Relaxed point defects in CsZn3CdGa3Al2Te3Se9 (P1)

Each is one defect in a periodic cell, named by the atoms that it adds and removes. Nearby atoms may have rearranged, and its site needn't be the most stable one. Unless it was free, the lattice is the bulk crystal's, which may come from another functional.

Se in place of one Zn atom (Al6Cd3Cs3Ga9Se28Te9Zn8, charge +2), relaxed in r2SCAN+rVV10:
66
Lattice="-5.3335 4.8033 7.7774 -6.2726 3.6763 -7.8672 -8.8351 -12.2209 7.871" pbc="T T T"
Se -8.714 2.015 -5.262
Al -7.147 0.47 -4.392
Se -9.045 5.386 -2.846
Se -6.343 1.75 -2.491
Ga -4.55 0.43 -1.573
Se -9.662 3.165 -1.599
Te -10.553 -3.166 -1.333
Te -5.666 -1.625 -0.54
Ga -8.808 -4.683 -0.26
Ga -11.568 3.782 -0.172
Cs -8.962 -0.088 0.188
Cd -12.547 -3.056 0.566
Te -12.4 1.439 0.576
Te -3.502 1.556 0.606
Se -13.562 -5.445 1.24
Se -7.351 3.047 1.236
Se -7.938 -3.543 1.81
Se -10.631 4.981 1.801
Ga -11.666 -6.492 2.334
Ga -14.355 1.993 2.331
Ga -5.474 1.998 2.331
Se -11.419 -1.762 2.539
Se -12.411 -8.754 2.76
Se -15.1 -0.222 2.845
Al -15.135 -4.786 2.918
Al -6.233 -4.898 2.965
Se -6.138 -0.19 2.986
Al -8.978 3.566 2.957
Al -9.782 -3.231 3.397
Se -15.886 -7.019 3.487
Se -7.107 -7.045 3.469
Se -9.806 1.425 3.494
Zn -4.366 -1.438 4.121
Zn -13.31 -1.334 4.068
Se -4.641 3.484 4.12
Se -10.714 -5.31 4.189
Se -13.393 3.209 4.183
Zn -16.85 0.257 4.46
Zn -14.047 -8.452 4.561
Zn -7.965 0.197 4.574
Se -7.993 4.877 4.72
Se -14.218 -3.615 4.771
Se -5.287 -3.638 4.798
Zn -8.852 -6.72 5.118
Zn -11.567 1.767 5.13
Se -17.944 -1.894 5.245
Se -8.993 -1.955 5.303
Se -9.653 -8.884 6.037
Ga -16.137 -3.158 6.143
Se -12.305 -0.397 6.072
Ga -7.205 -3.253 6.229
Te -13.155 -6.848 6.419
Te -6.918 1.656 6.494
Te -17.282 -5.39 7.178
Te -8.346 -5.328 7.242
Ga -11.443 -8.384 7.555
Cs -8.975 -12.113 7.825
Cs -11.573 -3.593 7.835
Cd -15.096 -6.913 8.366
Te -15.069 -2.219 8.361
Cd -8.909 1.795 8.429
Se -9.905 -0.571 9.062
Se -10.561 -7.163 9.6
Se -14.097 -5.393 10.255
Al -12.391 -6.761 11.148
Zn -15.989 -5.107 11.84

Se in place of one Zn atom (Al6Cd3Cs3Ga9Se28Te9Zn8, charge +1, atomic moments summing to 0.6 μB), relaxed in r2SCAN+rVV10:
66
Lattice="-5.3335 4.8033 7.7774 -6.2726 3.6763 -7.8672 -8.8351 -12.2209 7.871" pbc="T T T"
Al -7.157 0.496 -4.384
Se -8.734 5.04 -2.619
Se -6.336 1.812 -2.526
Ga -4.561 0.486 -1.588
Se -9.79 2.992 -1.501
Te -10.525 -3.148 -1.356
Te -5.683 -1.586 -0.557
Ga -8.819 -4.695 -0.266
Ga -11.629 3.767 -0.134
Cs -8.946 -0.092 0.251
Cd -12.513 -3.007 0.54
Te -12.463 1.433 0.616
Te -3.505 1.567 0.595
Se -13.497 -5.386 1.169
Se -7.328 3.062 1.245
Se -7.952 -3.535 1.799
Se -10.649 4.978 1.806
Ga -11.666 -6.486 2.311
Ga -14.401 1.99 2.361
Ga -5.435 2.055 2.388
Se -11.416 -1.742 2.547
Se -2.486 -1.658 2.631
Se -12.378 -8.742 2.753
Al -15.117 -4.799 2.845
Se -15.135 -0.228 2.871
Al -8.958 3.586 2.949
Al -6.264 -4.9 2.965
Se -6.151 -0.161 2.963
Se -15.832 -7.011 3.319
Al -9.785 -3.224 3.396
Se -7.116 -7.05 3.474
Se -9.797 1.448 3.5
Zn -4.427 -1.417 4.135
Zn -13.327 -1.344 4.072
Se -10.722 -5.298 4.177
Se -13.396 3.22 4.182
Se -4.56 3.416 4.158
Zn -14.075 -8.349 4.468
Zn -16.888 0.223 4.494
Zn -7.947 0.222 4.57
Se -14.214 -3.625 4.724
Se -8 4.909 4.715
Se -5.318 -3.645 4.79
Zn -8.876 -6.719 5.106
Zn -11.566 1.78 5.13
Se -17.935 -1.941 5.247
Se -8.989 -1.938 5.295
Se -9.652 -8.872 6.036
Ga -16.139 -3.242 6.119
Se -12.309 -0.385 6.064
Ga -7.219 -3.251 6.235
Te -13.18 -6.847 6.424
Te -6.932 1.668 6.515
Te -17.269 -5.437 7.212
Te -8.36 -5.327 7.232
Ga -11.452 -8.368 7.546
Cs -8.933 -12.094 7.775
Cs -11.582 -3.61 7.835
Te -15.075 -2.225 8.326
Cd -15.089 -6.866 8.417
Cd -8.939 1.82 8.43
Se -9.929 -0.558 9.071
Se -10.57 -7.152 9.58
Se -14.039 -5.354 10.269
Al -12.424 -6.835 11.157
Zn -15.959 -5.087 11.818

Se in place of one Ga atom (Al6Cd3Cs3Ga8Se28Te9Zn9, charge +1), relaxed in r2SCAN+rVV10:
66
Lattice="-5.3335 4.8033 7.7774 -6.2726 3.6763 -7.8672 -8.8351 -12.2209 7.871" pbc="T T T"
Al -7.17 0.462 -4.483
Zn -8.948 5.432 -2.723
Se -6.393 1.744 -2.57
Se -9.699 3.283 -1.785
Ga -4.588 0.429 -1.719
Te -10.539 -3.139 -1.314
Te -5.672 -1.593 -0.573
Ga -11.54 3.778 -0.318
Ga -8.803 -4.663 -0.23
Cs -8.977 0.04 0.028
Cs -15.151 -8.5 0.095
Te -3.53 1.517 0.484
Cd -12.537 -3.067 0.595
Te -12.426 1.473 0.554
Se -7.29 3.094 1.184
Se -13.573 -5.39 1.32
Se -10.649 4.969 1.721
Se -7.912 -3.507 1.821
Ga -11.675 -6.472 2.347
Ga -14.355 1.954 2.346
Ga -5.473 2.054 2.386
Se -11.409 -1.732 2.543
Se -2.51 -1.708 2.528
Se -12.439 -8.703 2.838
Se -15.085 -0.255 2.908
Se -6.163 -0.18 2.865
Al -8.977 3.572 2.859
Al -6.244 -4.907 2.98
Al -15.155 -4.875 3.077
Al -9.765 -3.195 3.394
Se -9.806 1.435 3.426
Se -7.076 -7.069 3.508
Se -16.051 -7.047 3.465
Zn -13.289 -1.418 4.119
Zn -4.419 -1.398 4.09
Se -10.697 -5.269 4.198
Se -13.389 3.215 4.165
Se -4.478 3.243 4.214
Zn -14.256 -8.392 4.406
Zn -16.843 0.189 4.539
Zn -7.947 0.226 4.51
Se -7.997 4.843 4.654
Se -5.309 -3.635 4.791
Se -14.149 -3.689 4.919
Zn -8.852 -6.69 5.09
Zn -11.553 1.772 5.089
Se -8.978 -1.922 5.294
Se -17.946 -1.896 5.435
Se -9.655 -8.967 5.875
Se -12.297 -0.368 6.087
Ga -7.222 -3.262 6.235
Te -13.217 -6.849 6.323
Ga -16.12 -3.235 6.271
Te -6.962 1.667 6.456
Te -17.204 -5.367 7.24
Te -8.356 -5.36 7.251
Se -11.401 -8.326 7.468
Cs -11.588 -3.629 7.874
Cd -15.12 -6.772 8.415
Te -15.03 -2.171 8.427
Cd -8.952 1.715 8.366
Se -9.929 -0.626 9.082
Se -10.43 -6.988 10.002
Se -13.962 -5.449 10.341
Al -12.361 -6.877 11.377
Zn -16.019 -5.194 11.67

Se in place of one Al atom (Al5Cd3Cs3Ga9Se28Te9Zn9, charge +3), loosely relaxed in r2SCAN+rVV10:
66
Lattice="-5.3335 4.8033 7.7774 -6.2726 3.6763 -7.8672 -8.8351 -12.2209 7.871" pbc="T T T"
Cs -6.326 3.665 -7.793
Al -7.146 0.472 -4.463
Zn -8.93 5.436 -2.814
Se -6.381 1.735 -2.522
Se -9.657 3.317 -1.803
Ga -4.595 0.443 -1.585
Te -10.553 -3.05 -1.361
Te -5.685 -1.726 -0.587
Ga -8.845 -4.588 -0.252
Ga -11.482 3.783 -0.326
Cs -8.896 0.156 -0.099
Cd -12.534 -3.117 0.533
Te -12.438 1.471 0.529
Te -3.533 1.559 0.567
Se -7.273 3.167 1.195
Se -13.482 -5.44 1.315
Se -7.802 -3.224 1.649
Se -10.644 4.978 1.715
Ga -14.379 2.002 2.302
Ga -11.77 -6.71 2.445
Ga -5.443 2.084 2.355
Se -2.473 -1.694 2.544
Se -11.374 -1.689 2.571
Se -12.415 -8.959 2.831
Se -6.155 -0.15 2.815
Al -6.265 -4.814 2.912
Se -15.153 -0.199 2.854
Al -8.977 3.606 2.879
Al -15.15 -4.929 2.975
Se -9.817 1.439 3.368
Se -15.98 -7.094 3.454
Se -7.207 -6.918 3.513
Se -9.812 -3.184 3.468
Zn -4.392 -1.312 4.062
Se -13.39 3.205 4.132
Zn -13.503 -1.361 4.177
Se -4.472 3.269 4.204
Zn -14.18 -8.454 4.408
Zn -7.895 0.343 4.406
Zn -16.924 0.285 4.493
Se -11.172 -5.78 4.676
Se -5.313 -3.565 4.717
Se -8.027 4.791 4.746
Se -14.198 -3.635 4.792
Zn -11.572 1.736 5.032
Zn -8.886 -6.879 5.275
Se -17.87 -1.902 5.263
Se -8.976 -1.836 5.29
Se -9.521 -9.067 6.133
Se -12.353 -0.385 6.059
Ga -7.171 -3.296 6.208
Te -12.928 -6.877 6.258
Ga -16.081 -3.149 6.255
Te -6.96 1.615 6.453
Te -17.175 -5.31 7.12
Te -8.369 -5.308 7.279
Ga -11.287 -8.452 7.603
Cs -11.645 -3.629 7.976
Cd -8.899 1.737 8.403
Te -15.054 -2.082 8.498
Cd -15.334 -6.592 8.628
Se -9.958 -0.602 9.029
Se -10.515 -7.212 9.637
Se -13.944 -5.378 10.378
Al -12.349 -6.914 11.248
Zn -15.945 -5.201 11.923

Se in place of one Al atom (Al5Cd3Cs3Ga9Se28Te9Zn9, charge +1), loosely relaxed in r2SCAN+rVV10:
66
Lattice="-5.3335 4.8033 7.7774 -6.2726 3.6763 -7.8672 -8.8351 -12.2209 7.871" pbc="T T T"
Al -7.129 0.467 -4.443
Zn -8.932 5.458 -2.746
Se -6.35 1.742 -2.537
Se -9.666 3.293 -1.79
Ga -4.548 0.445 -1.621
Te -10.512 -3.117 -1.347
Te -5.662 -1.645 -0.604
Ga -8.772 -4.672 -0.283
Ga -11.465 3.774 -0.281
Cs -8.894 0.096 -0.051
Cs -0.067 0.054 0.045
Cd -12.553 -3.111 0.483
Te -12.393 1.445 0.569
Te -3.498 1.508 0.574
Se -7.281 3.128 1.207
Se -13.536 -5.418 1.269
Se -7.696 -3.466 1.571
Se -10.614 4.977 1.746
Ga -14.348 1.975 2.319
Ga -5.447 2.021 2.33
Ga -11.702 -6.539 2.371
Se -11.472 -1.704 2.545
Se -2.474 -1.719 2.563
Se -15.162 -0.213 2.847
Se -12.403 -8.756 2.904
Al -6.248 -4.896 2.912
Se -6.19 -0.197 2.862
Al -8.928 3.604 2.902
Al -15.19 -4.928 2.96
Se -9.777 1.445 3.413
Se -16.013 -7.085 3.477
Se -7.156 -6.999 3.526
Se -9.809 -3.175 3.46
Zn -13.479 -1.4 4.114
Zn -4.405 -1.352 4.079
Se -13.37 3.195 4.146
Se -4.489 3.229 4.186
Se -10.944 -5.343 4.376
Zn -14.178 -8.343 4.528
Zn -16.906 0.235 4.515
Zn -7.917 0.267 4.496
Se -5.343 -3.595 4.732
Se -7.97 4.854 4.718
Se -14.243 -3.657 4.778
Zn -11.536 1.745 5.069
Zn -8.925 -6.725 5.176
Se -17.913 -1.935 5.271
Se -9.021 -1.787 5.502
Se -12.318 -0.423 5.987
Se -9.615 -8.901 6.1
Ga -16.144 -3.236 6.23
Ga -7.198 -3.246 6.232
Te -13.134 -6.892 6.461
Te -6.946 1.61 6.502
Te -17.238 -5.339 7.226
Te -8.367 -5.291 7.27
Ga -11.423 -8.414 7.606
Cs -11.659 -3.664 7.966
Cd -15.135 -6.721 8.395
Te -15.061 -2.142 8.404
Cd -8.946 1.747 8.409
Se -9.908 -0.635 9.044
Se -10.568 -7.215 9.652
Se -14.012 -5.422 10.36
Al -12.413 -6.92 11.245
Zn -15.945 -5.123 11.886

Se in place of one Al atom (Al5Cd3Cs3Ga9Se28Te9Zn9, charge +2, atomic moments summing to 0.6 μB), loosely relaxed in r2SCAN+rVV10:
66
Lattice="-5.3335 4.8033 7.7774 -6.2726 3.6763 -7.8672 -8.8351 -12.2209 7.871" pbc="T T T"
Cs -6.311 3.688 -7.795
Al -7.144 0.471 -4.465
Zn -8.927 5.421 -2.81
Se -6.354 1.729 -2.536
Se -9.672 3.298 -1.809
Ga -4.539 0.429 -1.647
Te -10.535 -3.092 -1.329
Te -5.664 -1.654 -0.619
Ga -11.485 3.785 -0.315
Ga -8.792 -4.625 -0.237
Cs -8.914 0.107 -0.057
Cd -12.531 -3.086 0.547
Te -12.433 1.471 0.539
Te -3.51 1.536 0.542
Se -7.256 3.15 1.166
Se -13.488 -5.418 1.316
Se -7.716 -3.393 1.612
Se -10.631 4.981 1.719
Ga -14.367 1.991 2.315
Ga -5.442 2.035 2.323
Ga -11.741 -6.632 2.463
Se -2.481 -1.702 2.548
Se -11.478 -1.624 2.591
Se -12.397 -8.886 2.834
Se -6.189 -0.18 2.832
Al -6.263 -4.865 2.912
Se -15.182 -0.195 2.858
Al -8.943 3.609 2.86
Al -15.155 -4.927 2.981
Se -9.801 1.457 3.378
Se -15.97 -7.098 3.459
Se -7.197 -6.959 3.54
Se -9.876 -3.087 3.528
Zn -13.505 -1.365 4.142
Zn -4.415 -1.344 4.059
Se -13.391 3.212 4.14
Se -4.472 3.233 4.174
Zn -14.164 -8.448 4.428
Zn -7.92 0.313 4.449
Zn -16.925 0.274 4.523
Se -11.175 -5.634 4.669
Se -5.342 -3.585 4.732
Se -7.964 4.82 4.693
Se -14.233 -3.631 4.804
Zn -11.562 1.753 5.046
Zn -8.928 -6.811 5.251
Se -17.891 -1.929 5.262
Se -9.038 -1.791 5.409
Se -12.347 -0.395 6.021
Se -9.537 -9.019 6.109
Ga -7.204 -3.265 6.215
Te -12.967 -6.902 6.301
Ga -16.115 -3.179 6.268
Te -6.96 1.628 6.472
Te -17.188 -5.348 7.143
Te -8.365 -5.298 7.286
Ga -11.301 -8.452 7.604
Cs -11.651 -3.606 7.977
Cd -8.941 1.753 8.395
Cd -15.217 -6.643 8.499
Te -15.06 -2.107 8.488
Se -9.926 -0.615 9.043
Se -10.518 -7.215 9.639
Se -13.941 -5.41 10.344
Al -12.358 -6.935 11.24
Zn -15.926 -5.167 11.88

Te in place of one Cs atom (Al6Cd3Cs2Ga9Se27Te10Zn9, charge +1), loosely relaxed in r2SCAN+rVV10:
66
Lattice="-5.3335 4.8033 7.7774 -6.2726 3.6763 -7.8672 -8.8351 -12.2209 7.871" pbc="T T T"
Al -7.192 0.566 -4.505
Zn -8.976 5.527 -2.784
Se -6.51 1.889 -2.592
Se -9.753 3.401 -1.815
Ga -4.729 0.65 -1.655
Te -10.11 -2.796 -1.181
Te -5.905 -1.556 -0.656
Ga -11.578 3.861 -0.331
Ga -8.649 -4.665 -0.09
Te -8.563 -0.676 -0.11
Te -12.225 1.458 0.514
Cd -12.347 -2.946 0.647
Te -3.613 1.531 0.562
Se -13.434 -5.318 1.231
Se -7.423 3.053 1.185
Se -10.681 5.044 1.706
Se -7.783 -3.601 1.972
Ga -14.238 1.95 2.171
Ga -5.565 2.029 2.337
Ga -11.651 -6.476 2.397
Se -2.568 -1.637 2.501
Se -11.279 -1.707 2.653
Se -12.429 -8.678 2.893
Al -15.154 -4.862 2.886
Se -14.955 -0.237 2.895
Se -6.256 -0.199 2.877
Al -9.05 3.607 2.878
Al -6.126 -4.989 3.063
Se -16.037 -6.991 3.423
Se -9.857 1.454 3.443
Al -9.683 -3.24 3.489
Se -7.085 -7.091 3.572
Se -13.423 3.257 3.997
Zn -13.215 -1.456 4.146
Zn -4.46 -1.325 4.092
Se -4.579 3.25 4.18
Se -10.644 -5.309 4.255
Zn -14.205 -8.24 4.503
Zn -8.016 0.207 4.51
Se -14.195 -3.653 4.74
Se -8.162 4.897 4.724
Se -5.18 -3.637 4.795
Zn -11.686 1.766 4.959
Zn -8.872 -6.796 5.227
Se -17.907 -1.982 5.266
Se -8.915 -1.964 5.383
Se -9.675 -8.931 6.13
Se -12.246 -0.355 6.099
Ga -16.085 -3.269 6.192
Ga -7.084 -3.263 6.231
Te -13.234 -6.854 6.501
Te -7.122 1.699 6.478
Te -17.257 -5.299 7.217
Te -8.202 -5.346 7.273
Ga -11.504 -8.377 7.59
Cs -11.582 -3.706 7.802
Cs -8.926 -12.115 7.937
Cd -15.237 -6.813 8.419
Te -15.046 -2.133 8.369
Cd -9.038 1.682 8.483
Se -9.936 -0.708 9.037
Se -10.614 -7.183 9.627
Se -14.1 -5.441 10.363
Al -12.479 -6.933 11.213
Zn -16.023 -5.09 11.897
Zn -10.677 -3.752 11.992

Te in place of one Cs atom (Al6Cd3Cs2Ga9Se27Te10Zn9, charge +3), loosely relaxed in r2SCAN+rVV10:
66
Lattice="-5.3335 4.8033 7.7774 -6.2726 3.6763 -7.8672 -8.8351 -12.2209 7.871" pbc="T T T"
Al -7.124 0.552 -4.485
Zn -8.982 5.526 -2.848
Se -6.481 1.843 -2.544
Se -9.713 3.405 -1.828
Ga -4.615 0.707 -1.669
Te -10.076 -2.61 -1.04
Te -5.622 -1.704 -0.711
Ga -11.524 3.859 -0.323
Te -12.244 1.485 0.547
Te -3.558 1.523 0.57
Cd -12.381 -2.957 0.65
Te -8.009 -1.235 0.77
Se -7.446 3.032 1.12
Se -13.465 -5.31 1.196
Se -10.639 5.055 1.705
Se -7.997 -3.647 1.967
Ga -14.253 1.998 2.206
Ga -5.558 2.066 2.229
Ga -11.721 -6.488 2.368
Se -2.478 -1.63 2.512
Se -11.35 -1.646 2.662
Se -12.445 -8.701 2.869
Al -15.18 -4.868 2.859
Se -15.041 -0.17 2.885
Al -9.019 3.616 2.858
Se -6.232 -0.217 2.952
Al -6.013 -4.927 3.111
Se -16.038 -7.008 3.392
Se -7.171 -6.956 3.494
Se -9.841 1.463 3.454
Al -9.891 -3.18 3.638
Zn -13.346 -1.441 4.108
Zn -4.319 -1.396 4.105
Se -4.602 3.23 4.111
Se -13.423 3.287 4.062
Se -10.689 -5.328 4.245
Zn -14.219 -8.259 4.485
Zn -8.048 0.251 4.588
Se -14.218 -3.656 4.713
Se -8.097 4.887 4.7
Se -5.196 -3.584 4.852
Zn -11.75 1.703 4.902
Se -17.967 -1.969 5.208
Zn -8.878 -6.766 5.254
Se -8.949 -1.912 5.432
Se -9.664 -8.913 6.1
Ga -16.14 -3.271 6.116
Se -12.305 -0.385 6.061
Ga -7.131 -3.239 6.288
Te -7 1.737 6.448
Te -13.237 -6.859 6.459
Te -17.296 -5.304 7.155
Te -8.231 -5.329 7.299
Ga -14.19 0.054 7.427
Ga -11.495 -8.358 7.558
Cs -11.63 -3.705 7.825
Cs -8.899 -12.078 7.908
Te -15.122 -2.156 8.327
Cd -15.264 -6.802 8.35
Cd -8.847 1.657 8.49
Se -9.937 -0.65 9.038
Se -10.623 -7.179 9.597
Se -14.118 -5.429 10.294
Al -12.511 -6.933 11.149
Zn -15.999 -5.063 11.858
Zn -10.817 -3.727 11.901

Te in place of one Cs atom (Al6Cd3Cs2Ga9Se27Te10Zn9, charge -1), loosely relaxed in r2SCAN+rVV10:
66
Lattice="-5.3335 4.8033 7.7774 -6.2726 3.6763 -7.8672 -8.8351 -12.2209 7.871" pbc="T T T"
Al -7.172 0.491 -4.394
Zn -8.951 5.449 -2.74
Se -6.334 1.871 -2.583
Ga -4.564 0.576 -1.662
Se -9.677 3.331 -1.704
Te -10.564 -3.121 -1.369
Te -5.742 -1.559 -0.685
Ga -8.816 -4.605 -0.257
Ga -11.548 3.808 -0.281
Te -8.147 -0.368 -0.157
Te -12.288 1.423 0.517
Cd -12.502 -3.037 0.572
Te -3.533 1.526 0.576
Se -7.349 3.078 1.207
Se -13.512 -5.403 1.254
Se -7.878 -3.556 1.827
Se -10.68 4.992 1.77
Ga -14.285 1.936 2.23
Ga -11.634 -6.48 2.348
Ga -5.523 1.969 2.335
Se -11.384 -1.727 2.539
Se -2.501 -1.673 2.602
Se -12.364 -8.688 2.89
Al -15.158 -4.914 2.943
Se -15.099 -0.242 2.854
Al -8.984 3.593 2.888
Al -6.253 -4.963 2.987
Se -6.146 -0.246 2.965
Al -9.737 -3.197 3.378
Se -9.821 1.445 3.424
Se -16.001 -7.053 3.483
Se -7.102 -7.106 3.513
Zn -13.311 -1.412 4.046
Se -13.479 3.211 4.105
Se -10.668 -5.273 4.192
Zn -4.393 -1.368 4.201
Se -4.514 3.21 4.164
Zn -14.104 -8.256 4.525
Zn -16.845 0.176 4.533
Zn -7.984 0.2 4.496
Se -8.012 4.902 4.677
Se -14.21 -3.651 4.754
Se -5.281 -3.662 4.762
Zn -11.652 1.771 4.971
Zn -8.855 -6.738 5.15
Se -17.903 -1.992 5.267
Se -8.974 -1.95 5.31
Se -12.334 -0.35 6.033
Se -9.632 -8.892 6.115
Ga -16.108 -3.27 6.211
Ga -7.162 -3.261 6.214
Te -13.169 -6.824 6.518
Te -7.068 1.654 6.512
Te -17.23 -5.345 7.234
Te -8.331 -5.318 7.253
Ga -11.459 -8.383 7.596
Cs -8.902 -12.153 7.928
Cs -11.603 -3.629 7.851
Cd -15.179 -6.807 8.444
Te -15.031 -2.145 8.358
Cd -9.009 1.747 8.524
Se -9.944 -0.641 9.047
Se -10.574 -7.219 9.65
Se -14.013 -5.434 10.353
Al -12.423 -6.943 11.241
Zn -15.932 -5.077 11.876

Te in place of one Cs atom (Al6Cd3Cs2Ga9Se27Te10Zn9, charge -3), loosely relaxed in r2SCAN+rVV10:
66
Lattice="-5.3335 4.8033 7.7774 -6.2726 3.6763 -7.8672 -8.8351 -12.2209 7.871" pbc="T T T"
Al -7.181 0.415 -4.419
Zn -8.99 5.516 -2.776
Se -6.35 1.811 -2.587
Se -9.538 3.369 -1.877
Ga -4.64 0.458 -1.609
Te -10.607 -3.104 -1.407
Te -5.82 -1.531 -0.511
Ga -8.879 -4.565 -0.262
Ga -11.345 3.567 -0.276
Te -9.091 0.095 -0.158
Cs -0.103 0.021 0.071
Te -11.588 1.056 0.463
Cd -12.459 -3.002 0.612
Te -3.544 1.538 0.576
Se -7.346 3.066 1.238
Se -13.505 -5.386 1.27
Se -8.035 -3.445 1.81
Ga -14.091 2.028 1.761
Se -10.611 4.908 1.79
Ga -5.512 1.969 2.348
Ga -11.64 -6.478 2.379
Se -2.456 -1.735 2.488
Se -11.472 -1.769 2.69
Se -15.14 -0.157 2.776
Se -12.386 -8.688 2.926
Al -6.352 -4.874 2.871
Al -15.159 -4.885 2.95
Se -6.162 -0.233 2.953
Al -8.965 3.546 2.962
Se -16.008 -7.022 3.473
Se -7.158 -7.041 3.486
Al -9.771 -3.18 3.477
Se -9.799 1.455 3.642
Se -13.475 3.183 4.026
Zn -4.322 -1.405 4.094
Zn -13.473 -1.287 4.06
Se -10.698 -5.285 4.246
Se -4.535 3.264 4.157
Zn -16.83 0.243 4.43
Zn -14.165 -8.29 4.545
Se -5.261 -3.676 4.608
Zn -7.934 0.175 4.582
Se -14.253 -3.612 4.767
Se -8.012 4.864 4.762
Zn -11.697 1.895 5.116
Zn -8.834 -6.705 5.176
Se -17.931 -1.951 5.252
Se -8.874 -1.995 5.392
Se -12.409 -0.326 6.041
Se -9.656 -8.869 6.126
Ga -16.153 -3.24 6.214
Ga -6.948 -3.261 6.279
Te -13.21 -6.833 6.531
Te -6.895 1.451 6.613
Te -17.25 -5.326 7.236
Te -8.274 -5.29 7.268
Ga -11.479 -8.376 7.614
Cs -11.566 -3.588 7.883
Cd -9.075 1.733 8.348
Te -15.06 -2.125 8.363
Cd -15.217 -6.815 8.468
Se -10.138 -0.571 8.973
Se -10.582 -7.191 9.647
Se -14.054 -5.41 10.364
Al -12.435 -6.9 11.236
Zn -15.974 -5.12 11.92

Te in place of one Cs atom (Al6Cd3Cs2Ga9Se27Te10Zn9, charge +2, atomic moments summing to 0.6 μB), loosely relaxed in r2SCAN+rVV10:
66
Lattice="-5.3335 4.8033 7.7774 -6.2726 3.6763 -7.8672 -8.8351 -12.2209 7.871" pbc="T T T"
Al -7.153 0.56 -4.507
Zn -8.98 5.522 -2.838
Se -6.49 1.855 -2.572
Se -9.771 3.396 -1.87
Ga -4.653 0.673 -1.673
Te -10.038 -2.614 -1.043
Te -5.718 -1.63 -0.689
Ga -11.563 3.849 -0.337
Ga -8.722 -4.665 -0.168
Te -8.204 -0.854 0.442
Te -12.233 1.465 0.541
Te -3.584 1.531 0.564
Cd -12.367 -2.929 0.654
Se -7.443 3.059 1.135
Se -13.446 -5.304 1.207
Se -10.659 5.053 1.686
Se -7.876 -3.659 1.992
Ga -14.251 1.965 2.195
Ga -5.57 2.061 2.263
Ga -11.687 -6.475 2.385
Se -2.525 -1.637 2.493
Se -11.299 -1.694 2.677
Se -12.44 -8.687 2.873
Al -15.161 -4.861 2.867
Se -14.979 -0.214 2.921
Se -6.285 -0.187 2.87
Al -9.037 3.619 2.858
Al -6.109 -4.981 3.083
Se -16.034 -6.999 3.392
Se -9.857 1.468 3.447
Se -7.113 -7.066 3.568
Al -9.756 -3.244 3.553
Se -13.422 3.281 4.029
Zn -4.417 -1.403 4.055
Se -4.594 3.239 4.128
Zn -13.264 -1.464 4.157
Se -10.694 -5.323 4.271
Zn -14.214 -8.249 4.489
Zn -8.047 0.23 4.548
Se -14.205 -3.668 4.735
Se -8.116 4.889 4.699
Se -5.205 -3.626 4.814
Zn -11.736 1.729 4.928
Zn -8.896 -6.783 5.229
Se -17.95 -1.998 5.244
Se -8.933 -1.94 5.401
Se -9.675 -8.926 6.115
Se -12.271 -0.359 6.096
Ga -16.115 -3.274 6.155
Ga -7.111 -3.242 6.265
Te -13.245 -6.856 6.476
Te -7.067 1.72 6.457
Te -17.285 -5.31 7.172
Te -8.22 -5.338 7.277
Ga -11.505 -8.364 7.568
Cs -11.617 -3.714 7.815
Cs -8.906 -12.089 7.913
Te -15.103 -2.112 8.333
Cd -15.254 -6.793 8.379
Cd -8.941 1.642 8.487
Se -9.942 -0.698 9.051
Se -10.621 -7.183 9.608
Se -14.113 -5.43 10.324
Al -12.498 -6.932 11.173
Zn -16.016 -5.072 11.874
Zn -10.734 -3.775 11.968

Te in place of one Cs atom (Al6Cd3Cs2Ga9Se27Te10Zn9, charge -2, atomic moments summing to 0.6 μB), loosely relaxed in r2SCAN+rVV10:
66
Lattice="-5.3335 4.8033 7.7774 -6.2726 3.6763 -7.8672 -8.8351 -12.2209 7.871" pbc="T T T"
Al -7.167 0.436 -4.421
Zn -8.986 5.512 -2.77
Se -6.33 1.797 -2.584
Se -9.578 3.357 -1.848
Ga -4.618 0.438 -1.611
Te -10.543 -3.021 -1.338
Te -5.775 -1.564 -0.509
Te -9.158 0.034 -0.321
Ga -11.389 3.626 -0.286
Ga -8.837 -4.563 -0.24
Cs -0.112 0.047 0.069
Te -11.963 1.196 0.537
Cd -12.469 -3.003 0.639
Te -3.531 1.533 0.568
Se -7.368 3.02 1.22
Se -13.502 -5.383 1.271
Se -7.978 -3.462 1.82
Se -10.623 4.906 1.774
Ga -14.169 2.035 1.989
Ga -5.497 1.973 2.335
Ga -11.648 -6.482 2.386
Se -2.455 -1.738 2.49
Se -11.425 -1.747 2.671
Se -15.095 -0.146 2.82
Se -12.394 -8.694 2.916
Al -6.311 -4.905 2.876
Se -6.159 -0.232 2.932
Al -8.972 3.536 2.948
Al -15.163 -4.888 2.95
Se -7.124 -7.061 3.498
Se -16.015 -7.026 3.473
Al -9.75 -3.191 3.465
Se -9.808 1.423 3.564
Zn -4.325 -1.389 4.083
Zn -13.404 -1.326 4.078
Se -13.437 3.188 4.08
Se -10.685 -5.283 4.241
Se -4.531 3.268 4.152
Zn -14.167 -8.29 4.537
Zn -16.802 0.282 4.47
Se -5.281 -3.662 4.621
Zn -7.931 0.186 4.551
Se -8.012 4.855 4.738
Se -14.246 -3.612 4.766
Zn -11.625 1.853 5.128
Zn -8.845 -6.732 5.167
Se -17.914 -1.916 5.244
Se -8.888 -1.979 5.381
Se -9.658 -8.882 6.122
Se -12.371 -0.341 6.067
Ga -7.022 -3.292 6.234
Ga -16.151 -3.228 6.208
Te -13.217 -6.836 6.521
Te -6.895 1.5 6.566
Te -17.256 -5.313 7.232
Te -8.29 -5.314 7.266
Ga -11.481 -8.371 7.61
Cs -11.576 -3.607 7.872
Cd -9.03 1.739 8.329
Cd -15.239 -6.839 8.436
Te -15.069 -2.105 8.359
Se -10.038 -0.605 8.99
Se -10.579 -7.188 9.647
Se -14.078 -5.435 10.343
Al -12.435 -6.888 11.23
Zn -15.979 -5.116 11.911
